Relaxed surfaces of Gd3AlO (Pm-3m)

Miller indices refer to the conventional cell with roughly a = 4.8 Å. A slab's termination, or an adsorbate's site, needn't be the most stable one. Unless it was free, the lattice is the bulk crystal's, which may come from another functional.

A (100) slab (6 Al, 18 Gd and 6 O atoms), relaxed in r2SCAN with the first 10 atoms held:
30
Lattice="6.7322 0 0 0 6.791 0 0 0 27.3322" pbc="T T F"
Gd 0 3.337 12.471
Al 3.366 3.337 12.471
Al 0 6.732 12.471
Gd 3.366 6.732 12.471
Gd 1.683 1.61 14.861
Gd 5.049 1.61 14.861
O 0 3.308 14.861
Gd 1.683 5.005 14.861
Gd 5.049 5.005 14.861
O 3.366 6.703 14.861
Gd 3.366 0.037 7.641
Gd 0 3.432 7.641
Al 3.366 3.367 8.004
Al 0 6.763 8.004
O 0 3.375 10.039
O 3.366 6.771 10.039
Gd 1.68 1.673 10.057
Gd 5.052 1.673 10.057
Gd 1.686 5.069 10.057
Gd 5.046 5.069 10.057
Gd 0 3.243 17.248
Gd 3.366 6.638 17.248
Al 3.366 3.263 17.331
Al 0 6.659 17.331
Gd 1.683 1.504 19.65
Gd 5.049 1.504 19.65
Gd 1.683 4.9 19.65
Gd 5.049 4.9 19.65
O 0 3.203 19.689
O 3.366 6.598 19.689

A (110) slab (8 Al, 24 Gd and 8 O atoms), relaxed in r2SCAN:
40
Lattice="6.791 0 0 0.1172 9.5617 0 0 0 28.8444" pbc="T T F"
Gd 1.414 2.32 8.02
Gd 1.473 7.101 8.02
Gd 3.507 0.007 9.275
O 3.298 2.41 9.349
Gd 3.565 4.788 9.275
O 3.356 7.191 9.349
Al 0.273 4.775 9.593
Al 0.332 9.556 9.593
Gd 5.294 2.416 10.79
Gd 5.353 7.197 10.79
Gd 1.891 2.406 11.279
Gd 1.95 7.187 11.279
Al 3.433 0.011 12.691
O 6.798 2.397 12.733
Al 3.491 4.791 12.691
O 6.857 7.178 12.733
Gd 6.741 0.006 12.801
Gd 6.799 4.787 12.801
Gd 4.939 2.383 14.234
Gd 4.998 7.164 14.234
Gd 1.544 2.383 14.611
Gd 1.602 7.164 14.611
Gd 3.345 0.006 16.043
Gd 3.404 4.787 16.043
O 3.403 2.397 16.111
O 3.461 7.178 16.111
Al 0.037 0.011 16.153
Al 0.096 4.791 16.153
Gd 5.286 2.406 17.565
Gd 5.345 7.187 17.565
Gd 1.899 2.416 18.054
Gd 1.957 7.197 18.054
Al 3.669 4.775 19.251
Al 3.727 9.556 19.251
O 6.693 2.41 19.495
O 6.752 7.191 19.495
Gd 0.111 0.007 19.569
Gd 0.17 4.788 19.569
Gd 4.81 2.32 20.824
Gd 4.868 7.101 20.824

A (111) slab (8 Al, 24 Gd and 8 O atoms), relaxed in r2SCAN:
40
Lattice="6.791 0 0 0.1172 11.694 0 0 0 26.3893" pbc="T T F"
O 6.867 11.662 8.059
Gd 5.042 0.969 8.929
Gd 6.837 9.671 8.918
Gd 1.645 0.95 8.974
Gd 3.392 3.907 8.987
Gd 1.705 6.755 8.965
Gd 5.091 6.784 9.053
Al 6.788 3.911 9.246
Al 3.467 9.694 9.256
O 3.362 1.921 10.413
O 6.831 7.77 10.435
Al 3.392 5.812 11.746
Gd 1.669 2.891 11.813
Gd 5.061 2.898 11.794
Gd 6.796 5.828 11.836
Gd 1.748 8.737 11.779
Gd 5.152 8.751 11.827
Gd 3.468 11.665 11.801
Al 6.852 11.661 11.819
O 6.762 3.856 13.199
O 3.424 9.709 13.19
Al 3.334 1.905 14.57
Gd 6.72 1.901 14.589
Gd 1.645 4.831 14.611
Gd 5.033 4.813 14.56
Gd 3.392 7.739 14.553
Al 6.794 7.754 14.641
Gd 1.728 10.674 14.579
Gd 5.128 10.667 14.592
O 3.355 5.796 15.953
O 6.825 11.645 15.976
Al 6.719 3.872 17.133
Al 3.402 9.655 17.143
Gd 5.099 6.776 17.335
Gd 1.63 0.919 17.42
Gd 1.695 6.815 17.425
Gd 6.788 9.656 17.4
Gd 5.025 0.902 17.458
Gd 3.346 3.894 17.469
O 3.318 1.903 18.329

A (221) slab (14 Al, 42 Gd and 14 O atoms), relaxed in r2SCAN:
70
Lattice="6.791 0 0 0.2343 20.2739 0 0 0 26.4929" pbc="T T F"
Gd 6.961 19.486 7.448
Al 3.705 19.075 8.013
Gd 1.962 16.568 8.406
Gd 5.185 6.263 8.527
O 0.046 1.078 8.583
Gd 1.794 6.371 8.565
Gd 5.357 16.455 8.556
O 3.52 11.398 8.802
Gd 0.075 3.354 9.056
Gd 3.563 13.553 9.127
Al 3.481 3.571 9.402
Al 6.918 13.635 9.418
Gd 1.802 10.574 9.796
Gd 5.201 10.549 9.873
Gd 1.794 0.596 10.012
O 6.854 5.589 10.034
Gd 5.146 0.586 10.1
O 3.597 15.796 10.075
Al 3.516 7.842 10.887
Al 0.238 18.064 10.86
Gd 0.135 7.815 11.031
Gd 3.636 18.038 10.988
O 0.151 10.16 11.536
Gd 1.771 5.037 11.635
Gd 1.822 15.278 11.574
O 3.425 0.038 11.693
Gd 5.197 5.032 11.657
Gd 5.227 15.199 11.729
Gd 0.175 12.408 12.328
Al 0.068 2.283 12.424
Al 3.579 12.403 12.386
Gd 3.451 2.274 12.458
O 3.483 4.529 13.246
Gd 1.892 9.633 13.158
Gd 5.288 9.58 13.234
O 0.205 14.666 13.246
Gd 5.309 19.698 13.335
Gd 1.913 19.751 13.258
Gd 3.516 6.784 14.035
Al 0.108 6.774 14.069
Al 3.622 16.928 14.107
Gd 0.235 16.923 14.164
Gd 1.769 4.025 14.836
O 3.542 9.019 14.799
Gd 1.974 14.132 14.763
Gd 5.196 4.02 14.857
Gd 5.379 14.053 14.918
O 0.26 19.171 14.957
Gd 0.041 1.242 15.461
Gd 3.565 11.293 15.505
Al 3.451 1.216 15.606
Al 0.172 11.267 15.632
Gd 1.821 8.471 16.393
O 3.604 13.536 16.417
O 0.113 3.469 16.459
Gd 5.174 8.463 16.48
Gd 2 18.783 16.619
Gd 5.4 18.756 16.697
Al 3.485 5.486 17.09
Al 0.284 15.696 17.074
Gd 0.101 5.703 17.436
Gd 3.637 15.779 17.365
O 3.681 17.933 17.691
Gd 5.173 2.686 17.928
O 0.13 7.979 17.909
Gd 1.844 12.876 17.936
Gd 1.782 2.794 17.965
Gd 5.239 12.763 18.086
Al 3.497 10.256 18.48
Gd 0.24 9.845 19.045

A (221) slab (14 Al, 42 Gd and 14 O atoms), relaxed in r2SCAN with the first 30 atoms held:
70
Lattice="6.791 0 0 0.2343 20.2739 0 0 0 25.6991" pbc="T T F"
Gd 1.727 0.578 10.865
Gd 5.123 0.578 10.865
O 0.088 5.647 10.865
Gd 1.844 10.715 10.865
Gd 5.24 10.715 10.865
O 3.601 15.784 10.865
Gd 0.117 7.901 11.659
Al 3.513 7.901 11.659
Al 0.234 18.038 11.659
Gd 3.63 18.038 11.659
O 3.425 0.019 12.453
Gd 1.786 5.088 12.453
Gd 5.181 5.088 12.453
O 0.146 10.156 12.453
Gd 1.903 15.225 12.453
Gd 5.298 15.225 12.453
Al 0.059 2.274 13.246
Gd 3.454 2.274 13.246
Gd 0.176 12.411 13.246
Al 3.571 12.411 13.246
O 3.483 4.529 14.04
Gd 1.844 9.597 14.04
Gd 5.24 9.597 14.04
O 0.205 14.666 14.04
Gd 1.961 19.734 14.04
Gd 5.357 19.734 14.04
Al 0.117 6.784 14.834
Gd 3.513 6.784 14.834
Gd 0.234 16.921 14.834
Al 3.63 16.921 14.834
Gd 5.089 1.784 7.745
Gd 1.811 11.921 7.745
Gd 1.701 2.005 7.79
Gd 5.214 12.142 7.79
O 3.504 6.899 8.055
O 0.226 17.035 8.055
Gd 3.564 9.059 8.296
Gd 0.285 19.196 8.296
Al 0.148 9.196 8.629
Al 3.661 19.333 8.629
Gd 1.813 6.132 9.146
Gd 5.204 6.083 9.12
Gd 1.926 16.219 9.12
Gd 5.325 16.269 9.146
O 6.802 1.134 9.263
O 3.523 11.271 9.263
Al 3.458 3.373 10.121
Al 0.179 13.51 10.121
Gd 0.071 3.345 10.25
Gd 3.584 13.482 10.25
Gd 1.799 3.946 15.66
Gd 5.138 3.943 15.681
O 3.542 9.082 15.654
Gd 1.86 14.08 15.681
Gd 5.312 14.083 15.66
O 0.263 19.219 15.654
Al 3.451 1.049 16.255
Al 0.173 11.186 16.255
Gd 0.048 1.19 16.605
Gd 3.561 11.327 16.605
O 0.076 3.483 17.124
O 3.589 13.62 17.124
Gd 1.811 8.407 17.218
Gd 5.324 18.544 17.218
Gd 5.217 8.388 17.269
Gd 1.939 18.525 17.269
Al 3.485 5.791 17.744
Al 0.206 15.928 17.744
Gd 0.131 5.394 18.219
Gd 3.644 15.531 18.219

A (311) slab (8 Al, 24 Gd and 8 O atoms), relaxed in r2SCAN with the first 14 atoms held:
40
Lattice="6.791 0 0 3.3369 11.1728 0 0 0 26.9029" pbc="T T F"
Al 3.454 0.997 12.011
Gd 6.85 0.997 12.011
Gd 5.123 6.583 12.011
Gd 8.518 6.583 12.011
O 6.82 8.104 12.731
Gd 3.454 4.039 13.451
Al 6.85 4.039 13.451
Gd 5.123 9.625 13.451
Gd 8.518 9.625 13.451
O 3.425 11.147 14.172
Gd 1.786 1.495 14.892
Gd 5.181 1.495 14.892
Al 3.454 7.081 14.892
Gd 6.85 7.081 14.892
Gd 5.11 8.542 7.792
Gd 8.409 8.719 7.815
O 6.726 10.221 8.428
Gd 3.354 5.978 9.017
Gd 1.642 0.461 9.107
Gd 5.039 0.584 9.15
Al 6.826 6.255 9.276
O 6.804 2.002 9.817
Gd 1.699 3.518 10.53
Al 3.403 9.143 10.5
Gd 5.183 3.566 10.554
Gd 6.771 9.188 10.626
O 3.416 5.071 11.239
O 3.486 2.982 15.652
Al 6.83 10.13 16.198
Gd 1.801 4.566 16.312
Gd 5.176 4.557 16.299
Gd 3.449 10.281 16.519
O 6.872 6.069 17.118
Al 6.87 2.183 17.435
Gd 3.523 1.969 17.803
Gd 5.142 7.587 17.91
Gd 8.533 7.612 17.962
O 3.461 8.901 18.188
Al 3.473 5.061 18.852
Gd 6.912 4.797 19.148

A (111) slab (4 Al, 12 Gd and 4 O atoms, net moment 0.2 μB), relaxed in r2SCAN with the first 10 atoms held:
20
Lattice="6.7322 0 0 3.3661 5.8981 0 0 0 25.0132" pbc="T T F"
O 6.732 3.876 10.442
Gd 1.683 2.882 11.819
Gd 5.049 2.882 11.819
Al 3.366 5.831 11.819
Gd 6.732 5.831 11.819
O 3.366 1.887 13.195
Gd 1.683 0.893 14.571
Gd 5.049 0.893 14.571
Gd 3.366 3.842 14.571
Al 6.732 3.842 14.571
O 3.366 5.841 8.044
Gd 5.057 4.84 8.942
Gd 8.407 4.84 8.942
Gd 6.732 1.87 9.002
Al 3.366 1.923 9.265
O 3.366 5.811 15.95
Al 3.366 1.859 17.145
Gd 5.086 4.69 17.304
Gd 8.378 4.69 17.304
Gd 6.732 1.702 17.478

A (211) slab (12 Al, 36 Gd and 12 O atoms), relaxed in r2SCAN with the first 20 atoms held:
60
Lattice="6.791 0 0 -0.1172 16.5142 0 0 0 26.0994" pbc="T T F"
O 3.425 4.105 11.588
Gd 0 8.233 11.588
Al 3.396 8.233 11.588
O 3.366 12.362 11.588
Gd -0.059 16.49 11.588
Al 3.337 16.49 11.588
Gd 1.727 5.477 12.562
Gd 5.123 5.477 12.562
Gd 1.668 13.734 12.562
Gd 5.064 13.734 12.562
Al 0.059 2.721 13.537
Gd 3.454 2.721 13.537
O 0.029 6.849 13.537
Al 0 10.978 13.537
Gd 3.396 10.978 13.537
O -0.029 15.106 13.537
Gd 1.727 8.222 14.511
Gd 5.123 8.222 14.511
Gd 1.668 16.479 14.511
Gd 5.064 16.479 14.511
Gd -0.005 2.953 7.792
Gd -0.063 11.21 7.792
Al 3.432 2.524 8.05
O 3.387 6.979 8.042
Al 3.374 10.782 8.05
O 3.329 15.236 8.042
Gd 1.697 8.217 8.534
Gd 5.107 8.211 8.48
Gd 1.638 16.475 8.534
Gd 5.048 16.468 8.48
Gd 3.402 5.355 9.47
Gd 3.343 13.613 9.47
O 0.037 1.365 9.552
O -0.022 9.622 9.552
Al 0.02 5.459 9.808
Al -0.039 13.716 9.808
Gd 5.127 2.688 10.642
Gd 5.068 10.945 10.642
Gd 1.715 2.691 10.664
Gd 1.656 10.948 10.664
Gd 0.07 5.426 15.431
Gd 0.011 13.683 15.431
O 3.484 1.317 15.523
O 3.425 9.574 15.523
Al 3.45 5.475 15.565
Al 3.391 13.732 15.565
Gd 1.754 2.722 16.482
Gd 5.226 2.676 16.489
Gd 5.167 10.933 16.489
Gd 1.695 10.979 16.482
Al 0.039 8.09 17.273
Al -0.02 16.347 17.273
O 0.08 4.099 17.42
O 0.021 12.356 17.42
Gd 3.512 0.037 17.562
Gd 3.454 8.294 17.562
Gd 1.786 5.536 18.326
Gd 5.282 5.484 18.349
Gd 5.224 13.741 18.349
Gd 1.728 13.793 18.326

A (211) slab (12 Al, 36 Gd and 12 O atoms, net moment 1.7 μB), relaxed in r2SCAN:
60
Lattice="6.791 0 0 -0.1172 16.5142 0 0 0 27.0739" pbc="T T F"
Gd 4.703 13.641 7.575
Gd 1.437 13.747 7.796
Gd 6.712 11.053 8.566
Gd 0.012 2.932 8.738
O 3.365 15.056 8.719
Al 3.311 11.106 8.845
Al 3.461 2.539 9.018
O 3.36 7.013 8.98
Gd 1.634 8.202 9.492
Gd 5.034 8.276 9.49
Gd 5.069 16.49 9.503
Gd 1.818 0.017 9.595
Gd 3.424 5.36 10.389
O 0.052 1.39 10.522
O -0.049 9.596 10.575
Al -0.059 13.703 10.59
Gd 3.311 13.749 10.674
Al 0.012 5.474 10.756
Gd 5.134 2.692 11.628
Gd 1.656 10.976 11.57
Gd 5.065 10.988 11.594
Gd 1.72 2.692 11.652
O 3.424 4.123 12.541
Gd -0.026 8.211 12.511
Al 3.401 8.244 12.549
Gd -0.056 16.453 12.511
Al 3.358 16.476 12.548
O 3.355 12.349 12.599
Gd 1.734 5.503 13.474
Gd 5.088 5.519 13.506
Gd 1.663 13.705 13.597
Gd 5.097 13.696 13.576
Al 0.049 2.735 14.529
O 0.037 6.861 14.473
Al 0.008 10.967 14.525
O -0.019 15.09 14.535
Gd 3.462 2.761 14.564
Gd 3.416 11 14.558
Gd 1.802 0.012 15.423
Gd 5.18 0.006 15.443
Gd 1.762 8.214 15.476
Gd 5.147 8.247 15.498
Al 3.384 13.734 16.324
Gd 0.095 5.46 16.399
Al 3.459 5.496 16.515
O 3.439 9.631 16.495
O 3.473 1.303 16.553
Gd -0.004 13.86 16.685
Gd 1.726 2.688 17.496
Gd 1.679 10.957 17.53
Gd 5.15 2.705 17.556
Gd 5.08 10.999 17.617
Al 0.074 0.158 18.06
O 0.018 12.202 18.091
Al 0.093 8.087 18.243
Gd 3.401 16.272 18.334
O 0.054 4.145 18.351
Gd 3.513 8.151 18.438
Gd 1.864 5.501 19.339
Gd 5.412 5.548 19.445

A (311) slab (8 Al, 24 Gd and 8 O atoms, net moment 2.1 μB), relaxed in r2SCAN with the first 15 atoms held:
40
Lattice="6.791 0 0 3.3369 11.1728 0 0 0 26.1827" pbc="T T F"
O 6.82 2.019 11.291
Gd 1.727 3.541 12.011
Gd 5.123 3.541 12.011
Al 3.396 9.127 12.011
Gd 6.791 9.127 12.011
O 3.425 5.062 12.731
Al 3.454 0.997 13.451
Gd 6.85 0.997 13.451
Gd 5.123 6.583 13.451
Gd 8.518 6.583 13.451
O 6.82 8.104 14.172
Gd 3.454 4.039 14.892
Al 6.85 4.039 14.892
Gd 5.123 9.625 14.892
Gd 8.518 9.625 14.892
Gd 3.372 0.233 7.725
Gd 1.696 5.419 7.714
Gd 4.973 5.533 7.716
Al 3.356 11.066 8.044
O 3.38 7.04 8.438
Gd 6.749 2.874 9.024
Gd 5.053 8.641 9.026
Gd 8.479 8.599 9.025
Al 3.421 3.086 9.281
O 6.772 10.163 9.746
Al 6.8 6.043 10.474
Gd 1.728 0.469 10.61
Gd 5.106 0.473 10.622
Gd 3.372 6.081 10.594
O 3.425 11.124 15.717
Al 3.443 7.064 16.16
Gd 5.09 1.424 16.341
Gd 1.718 1.552 16.51
Gd 6.783 7.168 16.499
O 3.487 3.095 17.027
Al 6.785 10.233 17.42
Gd 3.463 9.931 17.761
Gd 5.334 4.339 17.894
Gd 2.023 4.743 17.886
O 6.919 5.754 18.185

A (210) slab (10 Al, 30 Gd and 10 O atoms), relaxed in r2SCAN:
50
Lattice="9.5625 0 0 4.6564 10.7276 0 0 0 26.0337" pbc="T T F"
Gd 7.105 9.684 7.764
Al 9.506 4.293 8.131
Gd 9.477 1.16 8.442
Gd 7.12 6.304 8.705
Gd 4.884 0.931 8.788
O 2.335 1.027 8.759
Gd 11.692 6.682 8.823
O 7.233 1.061 8.901
Gd 2.336 3.218 9.665
Gd 7.177 3.132 9.918
Al 4.819 8.447 9.884
Al 9.343 8.575 9.89
Gd 12.01 10.437 10.715
O 11.889 5.399 10.782
Gd 4.703 5.361 10.917
O 7.096 5.366 10.88
Gd 6.926 10.705 10.877
Gd 9.496 5.346 11.006
Al 4.757 2.109 11.907
Al 9.586 2.097 11.889
Gd 7.083 7.479 11.965
Gd 11.881 7.407 12.133
Gd 2.407 4.201 12.944
Gd 9.479 9.68 12.901
O 7.085 9.62 13.017
O 11.867 9.62 13.017
Gd 7.107 4.309 13.09
Gd 4.691 9.559 13.133
Gd 7.196 1.105 13.902
Gd 2.431 1.033 14.07
Al 4.758 6.402 14.127
Al 9.49 6.414 14.145
Gd 9.581 3.167 15.029
Gd 4.812 3.152 15.119
O 2.418 3.146 15.156
Gd 7.246 8.536 15.157
O 7.188 3.113 15.254
Gd 11.723 8.803 15.319
Gd 2.337 5.381 16.115
Al 4.828 10.665 16.144
Al 4.695 0.066 16.151
Gd 7.18 5.295 16.367
O 11.845 7.452 17.134
Gd 7.385 1.83 17.212
Gd 4.631 7.581 17.244
Gd 2.394 2.209 17.329
O 7.179 7.485 17.275
Gd 9.601 7.353 17.594
Al 9.571 4.219 17.904
Gd 7.064 9.556 18.271
